Relaxed crystal structures

Mg2RhAs (F-43m), relaxed in PBEsol:
{"group": "F-43m", "cell": {"a": 6.34}, "sites": [["As", "4a", 0, 0, 0], ["Mg", "4b", 0.5, 0.5, 0.5], ["Rh", "4c", 0.25, 0.25, 0.25], ["Mg", "4d", 0.75, 0.75, 0.75]]}

Mg2RhAs (Fm-3m), relaxed in PBEsol:
{"group": "Fm-3m", "cell": {"a": 6.39}, "sites": [["As", "4a", 0, 0, 0], ["Rh", "4b", 0.5, 0.5, 0.5], ["Mg", "8c", 0.25, 0.25, 0.25]]}

LiMgPtAs (F-43m), relaxed in r2SCAN:
{"group": "F-43m", "cell": {"a": 6.249}, "sites": [["As", "4a", 0, 0, 0], ["Mg", "4b", 0.5, 0.5, 0.5], ["Pt", "4c", 0.25, 0.25, 0.25], ["Li", "4d", 0.75, 0.75, 0.75]]}

Ti2AsN (P63/mmc), relaxed in r2SCAN:
{"group": "P6_3/mmc", "cell": {"a": 3.193, "c": 11.615}, "sites": [["Ti", "4f", "1/3", "2/3", 0.5931], ["N", "2a", 0, 0, 0], ["As", "2c", "1/3", "2/3", 0.25]]}

Zr2AsN (P63/mmc), relaxed in r2SCAN:
{"group": "P6_3/mmc", "cell": {"a": 3.454, "c": 12.275}, "sites": [["Zr", "4f", "1/3", "2/3", 0.5976], ["N", "2a", 0, 0, 0], ["As", "2c", "1/3", "2/3", 0.25]]}

Zr2AsN (R-3m), relaxed in r2SCAN:
{"group": "R-3m", "cell": {"a": 3.477, "c": 18.24}, "sites": [["N", "3a", 0, 0, 0], ["As", "3b", 0, 0, 0.5], ["Zr", "6c", 0, 0, 0.2691]]}

Nb2BAs (P63/mmc), relaxed in PBEsol:
{"group": "P6_3/mmc", "cell": {"a": 3.349, "c": 11.979}, "sites": [["Nb", "4f", "1/3", "2/3", 0.6006], ["B", "2a", 0, 0, 0], ["As", "2c", "1/3", "2/3", 0.25]]}
